Relaxed point defects in NbSc4Ge3 (I4/mcm)

Each is one defect in a periodic cell, named by the atoms that it adds and removes. Nearby atoms may have rearranged, and its site needn't be the most stable one. Unless it was free, the lattice is the bulk crystal's, which may come from another functional.

One Sc vacancy (Ge18Nb6Sc23), relaxed in LDA:
47
Lattice="0 10.3947 0 5.1973 -5.1973 7.9439 20.7894 0 15.8879" pbc="T T T"
Sc 2.294 0.867 2.578
Sc 2.914 6.039 2.66
Nb 5.194 0.015 3.981
Ge 5.207 5.2 3.997
Ge 3.527 1.667 5.301
Sc 6.029 2.883 5.304
Sc 4.446 7.5 5.459
Nb 5.178 0.036 6.607
Ge 5.207 5.159 6.647
Sc 7.895 -1.018 7.944
Ge 6.889 1.602 7.944
Sc 9.577 2.289 7.944
Sc 7.503 4.344 7.944
Ge 8.777 6.821 7.944
Ge 10.36 -0.014 9.265
Nb 10.41 5.193 9.275
Sc 9.578 -2.296 10.606
Sc 12.706 -0.834 10.608
Sc 11.213 2.291 10.631
Ge 8.737 3.558 10.596
Sc 13.298 4.38 10.572
Ge 12.07 6.858 10.599
Ge 13.934 -1.639 13.236
Ge 17.267 1.661 13.233
Sc 14.775 2.901 13.226
Ge 12.091 3.583 13.152
Sc 13.309 6.039 13.228
Sc 16.41 7.488 13.201
Sc 12.689 0.867 13.31
Nb 15.607 -0.004 14.556
Ge 15.557 5.183 14.567
Ge 17.246 -1.663 15.888
Sc 18.485 0.806 15.888
Sc 16.435 2.903 15.888
Ge 19.13 3.57 15.888
Sc 17.853 6.027 15.888
Sc 19.977 8.046 15.888
Ge 20.799 -0.038 17.185
Nb 20.77 5.234 17.225
Sc 20.038 2.303 18.372
Ge 19.119 -3.53 18.531
Sc 21.621 -2.315 18.528
Ge 22.486 3.583 18.624
Ge 20.799 0.003 19.835
Nb 20.786 -5.182 19.851
Sc 23.101 -0.834 21.168
Sc 23.693 4.38 21.203

One Nb vacancy (Ge18Nb5Sc24), relaxed in LDA:
47
Lattice="0 10.3947 0 5.1973 -5.1973 7.9439 20.7894 0 15.8879" pbc="T T T"
Sc 2.928 6.038 2.641
Sc 2.308 0.835 2.655
Ge 5.197 5.197 3.974
Nb 5.197 0 4.057
Sc 6.034 2.893 5.318
Sc 4.36 7.502 5.318
Ge 3.57 1.628 5.391
Ge 6.825 8.767 5.391
Ge 5.197 5.197 6.618
Nb 5.197 0 6.79
Ge 6.867 1.669 7.926
Sc 9.559 2.308 7.937
Sc 7.505 4.362 7.937
Ge 8.762 6.83 7.908
Sc 6.038 -2.928 7.951
Sc 8.126 -0.841 7.951
Ge 10.395 0 9.268
Nb 10.395 5.197 9.268
Sc 9.559 -2.308 10.599
Sc 12.664 -0.841 10.585
Sc 11.23 2.308 10.599
Ge 8.762 3.565 10.627
Sc 13.284 4.362 10.599
Ge 12.027 6.83 10.627
Ge 15.592 5.197 11.918
Ge 13.964 -1.628 13.145
Sc 12.699 0.837 13.217
Sc 14.755 2.893 13.217
Sc 16.429 7.502 13.217
Sc 13.287 6.034 13.262
Nb 15.592 0 14.479
Ge 15.592 5.197 14.562
Ge 17.225 -1.633 15.852
Sc 18.481 0.835 15.881
Sc 16.428 2.889 15.881
Ge 19.12 3.528 15.87
Sc 17.861 6.038 15.895
Sc 19.948 8.126 15.895
Ge 20.789 0 17.212
Sc 21.63 -2.269 18.529
Sc 19.948 2.269 18.529
Ge 19.12 -3.528 18.554
Ge 22.459 3.528 18.554
Nb 20.789 5.197 19.689
Ge 22.417 -3.57 21.089
Sc 23.094 -0.837 21.206
Sc 23.682 4.36 21.161

One Ge vacancy (Ge17Nb6Sc24), relaxed in LDA:
47
Lattice="0 10.3947 0 5.1973 -5.1973 7.9439 20.7894 0 15.8879" pbc="T T T"
Sc 2.313 0.834 2.649
Sc 2.905 6.016 2.659
Ge 5.197 5.197 4.022
Ge 3.54 1.657 5.296
Sc 6.022 2.898 5.324
Sc 4.372 7.497 5.324
Ge 6.855 8.737 5.296
Nb 5.197 0 6.624
Ge 5.197 5.197 6.709
Sc 6.032 -2.885 7.943
Sc 8.102 -0.819 7.933
Sc 9.576 2.292 7.933
Sc 7.51 4.363 7.943
Ge 6.851 1.666 7.958
Ge 8.729 6.851 7.958
Ge 10.395 0 9.268
Nb 10.395 5.197 9.268
Sc 9.576 -2.292 10.603
Sc 12.687 -0.819 10.603
Sc 11.214 2.292 10.603
Ge 8.729 3.543 10.578
Sc 13.279 4.363 10.593
Ge 12.06 6.851 10.578
Nb 10.395 5.197 11.912
Ge 13.935 -1.657 13.24
Ge 17.249 1.657 13.24
Sc 14.767 2.898 13.212
Sc 13.292 6.022 13.212
Sc 16.417 7.497 13.212
Sc 12.694 0.825 13.268
Ge 15.592 5.197 14.514
Nb 15.592 0 14.568
Ge 17.258 -1.654 15.902
Sc 18.477 0.834 15.886
Sc 16.411 2.905 15.877
Ge 19.135 3.532 15.902
Sc 17.885 6.016 15.877
Sc 19.955 8.082 15.886
Nb 20.789 5.197 17.212
Ge 19.135 -3.532 18.522
Sc 21.624 -2.313 18.537
Sc 19.955 2.313 18.537
Ge 22.443 3.532 18.522
Ge 20.789 0 19.771
Nb 20.789 5.197 19.856
Sc 23.089 -0.825 21.156
Sc 23.687 4.372 21.212
